Relaxed structures: I-42d SiO2(001) on Fm-3m NaBr(100)

4 cells of SiO2(001) on 5 of NaBr(100), with [100] along [01-3]; the film is strained by −4.7% and −4.7% in the plane and +2.5% along its normal. The learned potential PET-MAD placed the film on the substrate, for up to three pairs of terminations. DFT then relaxed up to 6 Å on each side of the interface, with the rest of the substrate held and the rest of the film rigid, and the same atoms of each slab alone.

The interface (35 Br, 35 Na, 80 O and 40 Si atoms), relaxed in r2SCAN+rVV10:
190
Lattice="4.165 8.3299 0 -8.3299 4.165 0 0 0 53.76" pbc="T T F"
Br -2.081 2.077 7.316
Br -6.246 6.242 7.316
Br -2.081 6.242 7.316
Br 2.084 6.242 7.316
Br -2.081 10.407 7.316
Na -4.162 4.162 7.445
Na 0.003 4.162 7.445
Na -4.162 8.327 7.445
Na 0.003 8.327 7.445
Na -4.162 12.492 7.445
Na -2.074 2.085 10.306
Br -4.165 4.162 10.344
Br 0 4.162 10.344
Na -6.239 6.25 10.306
Na -2.074 6.25 10.306
Na 2.091 6.25 10.306
Br -4.165 8.327 10.344
Br 0 8.327 10.344
Na -2.074 10.415 10.306
Br -4.165 12.492 10.344
Na 0 0 13.276
Br -2.083 2.083 13.276
Na -4.165 4.165 13.276
Na 0 4.165 13.276
Br -6.247 6.247 13.276
Br -2.083 6.247 13.276
Br 2.083 6.247 13.276
Na -4.165 8.33 13.276
Na 0 8.33 13.276
Br -2.083 10.412 13.276
Br 0 0 16.221
Na -2.083 2.083 16.221
Br -4.165 4.165 16.221
Br 0 4.165 16.221
Na -6.247 6.247 16.221
Na -2.083 6.247 16.221
Na 2.083 6.247 16.221
Br -4.165 8.33 16.221
Br 0 8.33 16.221
Na -2.083 10.412 16.221
Na 0 0 19.166
Br -2.083 2.083 19.166
Na -4.165 4.165 19.166
Na 0 4.165 19.166
Br -6.247 6.247 19.166
Br -2.083 6.247 19.166
Br 2.083 6.247 19.166
Na -4.165 8.33 19.166
Na 0 8.33 19.166
Br -2.083 10.412 19.166
Na -6.226 6.245 22
Na -2.147 6.296 21.987
Na -2.117 2.074 22.142
Br -0.021 4.196 22.148
Br -4.221 8.279 22.077
Na -2.091 10.379 22.084
Br -8.284 4.203 22.171
Br -4.158 4.204 22.245
Na 2.133 6.252 22.156
Br -0.008 8.28 22.164
Br -2.243 10.109 24.862
Br -1.778 2.102 25.011
Na -0.148 4.311 25.032
Br 1.858 6.231 25.066
Na -4.242 12.296 25.262
Na 0.18 8.463 25.416
Na -4.237 3.078 26.08
Br -2.661 5.692 26.797
Br -6.47 7.127 26.802
Na -4.22 9.588 26.807
O 0.043 9.487 27.313
O -4.001 11.691 27.378
O -3.826 3.425 28.579
Si 0.027 10.098 28.738
Si 0.868 2.83 28.815
Si -3.318 4.91 28.817
Si -4.159 12.28 28.812
O 0.123 1.438 28.892
O -0.237 3.987 28.973
O -4.575 5.807 29.218
O 2.761 7.655 29.542
O -1.406 9.844 29.516
O 1.169 9.71 29.818
O -2.17 5.279 29.889
O -6.339 7.41 29.91
O -2.983 11.895 29.87
Si -0.861 4.466 30.4
Si -5.108 6.565 30.54
Si 1.859 8.489 30.581
Si -2.268 10.669 30.589
O -3.89 7.347 31.235
O -1.437 3.301 31.325
O 0.266 5.207 31.266
O 0.688 7.685 31.359
O -3.401 9.825 31.382
O -5.767 5.596 31.619
O -1.323 0.732 31.741
O -5.414 2.954 31.695
Si 0.561 6.401 32.317
Si -3.576 8.523 32.31
Si -1.426 2.165 32.449
Si -5.618 4.301 32.542
O 1.895 6.307 33.227
O -2.249 8.402 33.226
O -2.777 2.25 33.333
O -4.822 8.511 33.336
O -0.126 2.328 33.391
O -6.958 4.232 33.433
O -0.677 6.401 33.351
O -4.303 4.452 33.457
Si -3.552 3.291 34.28
Si -7.717 5.373 34.28
Si -1.469 7.455 34.28
Si -5.634 9.538 34.28
O -0.452 0.439 35.215
O -4.617 2.521 35.215
O -2.486 4.059 35.216
O 1.63 4.603 35.215
O -6.651 6.141 35.216
O -2.535 6.686 35.215
O -0.404 8.224 35.216
O -4.569 10.306 35.216
Si -2.51 5.373 36.151
Si -6.675 7.456 36.151
Si -0.428 9.538 36.151
Si -4.593 11.621 36.151
O 0.34 3.266 37.085
O -3.825 5.348 37.085
O -1.197 5.398 37.087
O 2.423 7.431 37.085
O -5.362 7.481 37.087
O -1.742 9.513 37.085
O 0.885 9.563 37.087
O -3.28 11.646 37.087
Si -0.428 4.332 38.021
Si -4.593 6.414 38.021
Si 1.655 8.497 38.021
Si -2.51 10.579 38.021
O -1.445 0.935 38.957
O -5.61 3.017 38.957
O -1.494 3.562 38.956
O 0.637 5.1 38.957
O -5.659 5.645 38.956
O -3.528 7.182 38.957
O 0.589 7.727 38.956
O -3.576 9.81 38.956
Si -1.469 2.249 39.892
Si -5.634 4.332 39.892
Si 0.613 6.414 39.892
Si -3.552 8.497 39.892
O -2.784 2.235 40.831
O -0.162 2.283 40.835
O -6.949 4.317 40.831
O -4.327 4.366 40.835
O -0.701 6.399 40.831
O 1.92 6.448 40.835
O -4.866 8.482 40.831
O -2.245 8.531 40.835
Si -3.48 3.356 41.759
Si -7.645 5.439 41.759
Si -1.398 7.521 41.759
Si -5.562 9.604 41.759
O -2.352 4.193 42.551
O -6.517 6.275 42.551
O -0.269 8.357 42.551
O -4.434 10.44 42.551
O -0.268 0.56 42.852
O -4.433 2.642 42.852
O 1.814 4.725 42.852
O -2.351 6.807 42.852
Si -2.351 5.401 43.629
Si -6.516 7.483 43.629
Si -0.269 9.566 43.629
Si -4.434 11.648 43.629
O 0.531 3.181 44.589
O -1.039 5.203 44.554
O -3.634 5.264 44.589
O -5.204 7.285 44.554
O 2.614 7.346 44.589
O -1.552 9.429 44.589
O 1.043 9.368 44.554
O -3.122 11.45 44.554
Si -0.705 3.836 45.357
Si -4.87 5.919 45.357
Si 1.377 8.001 45.357
Si -2.788 10.084 45.357
O -1.514 3.17 46.44
O -5.679 5.252 46.44
O 0.569 7.334 46.44
O -3.596 9.417 46.44

The strained slab of I-42d SiO2(001) alone (80 O and 40 Si atoms), relaxed in r2SCAN+rVV10:
120
Lattice="4.165 8.3299 0 -8.3299 4.165 0 0 0 33.6" pbc="T T F"
O -2.405 5.317 7.313
O -3.727 10.759 7.728
O 0.335 1.075 8.081
Si -4.249 12.001 8.412
Si -1.985 5.673 8.723
O -1.478 7.34 8.909
O -5.576 6.217 9.156
O 2.667 7.758 9.23
Si -7.096 5.708 9.338
Si -1 8.745 9.274
O -0.672 4.944 9.431
O 0.511 9.181 9.447
O -1.976 9.911 9.629
O -7.259 4.047 9.991
O -3.126 5.585 9.952
O 0.47 2.624 10.233
Si -4.445 6.375 10.349
Si 1.664 8.364 10.306
Si -0.268 4.014 10.644
Si -2.493 11.001 10.706
O -3.923 7.821 10.91
O 0.732 7.35 11.158
O -1.673 0.927 11.349
O -5.377 3.163 11.545
O -1.577 3.553 11.493
O -5.351 5.814 11.591
O 0.717 4.797 11.677
O -3.538 10.238 11.669
Si -3.627 8.698 12.238
Si -1.582 2.192 12.344
Si 0.658 6.256 12.352
Si -5.476 4.494 12.469
O -2.282 8.385 13.121
O -2.886 2.171 13.289
O -0.247 2.172 13.257
O -6.872 4.382 13.268
O -0.662 6.418 13.268
O 1.938 6.47 13.313
O -4.86 8.511 13.261
O -4.232 4.508 13.454
Si -3.554 3.29 14.22
Si -7.719 5.372 14.22
Si -1.472 7.455 14.22
Si -5.637 9.537 14.22
O -0.455 0.438 15.155
O -4.62 2.52 15.155
O -2.489 4.058 15.157
O 1.628 4.603 15.155
O -6.654 6.14 15.157
O -2.537 6.685 15.155
O -0.406 8.223 15.157
O -4.571 10.305 15.157
Si -2.513 5.372 16.091
Si -6.678 7.455 16.091
Si -0.43 9.537 16.091
Si -4.595 11.62 16.091
O 0.338 3.265 17.026
O -3.827 5.348 17.026
O -1.2 5.398 17.027
O 2.42 7.43 17.026
O -5.365 7.48 17.027
O -1.745 9.512 17.026
O 0.883 9.562 17.027
O -3.282 11.645 17.027
Si -0.43 4.331 17.961
Si -4.595 6.413 17.961
Si 1.652 8.496 17.961
Si -2.513 10.578 17.961
O -1.448 0.934 18.898
O -5.612 3.017 18.898
O -1.496 3.562 18.896
O 0.635 5.099 18.898
O -5.661 5.644 18.896
O -3.53 7.182 18.898
O 0.586 7.726 18.896
O -3.578 9.809 18.896
Si -1.472 2.249 19.832
Si -5.637 4.331 19.832
Si 0.611 6.414 19.832
Si -3.554 8.496 19.832
O -2.786 2.234 20.771
O -0.165 2.282 20.775
O -6.951 4.316 20.771
O -4.33 4.365 20.775
O -0.704 6.399 20.771
O 1.918 6.447 20.775
O -4.869 8.481 20.771
O -2.247 8.53 20.775
Si -3.482 3.355 21.699
Si -7.647 5.438 21.699
Si -1.4 7.52 21.699
Si -5.565 9.603 21.699
O -2.354 4.192 22.491
O -6.519 6.274 22.491
O -0.272 8.357 22.491
O -4.437 10.439 22.491
O -0.271 0.559 22.793
O -4.436 2.642 22.793
O 1.812 4.724 22.793
O -2.353 6.806 22.793
Si -2.354 5.4 23.57
Si -6.519 7.482 23.57
Si -0.271 9.565 23.57
Si -4.436 11.647 23.57
O 0.529 3.18 24.529
O -1.042 5.202 24.494
O -3.636 5.263 24.529
O -5.207 7.285 24.494
O 2.611 7.345 24.529
O -1.554 9.428 24.529
O 1.041 9.367 24.494
O -3.124 11.45 24.494
Si -0.708 3.835 25.298
Si -4.873 5.918 25.298
Si 1.375 8 25.298
Si -2.79 10.083 25.298
O -1.516 3.169 26.381
O -5.681 5.251 26.381
O 0.566 7.334 26.381
O -3.599 9.416 26.381
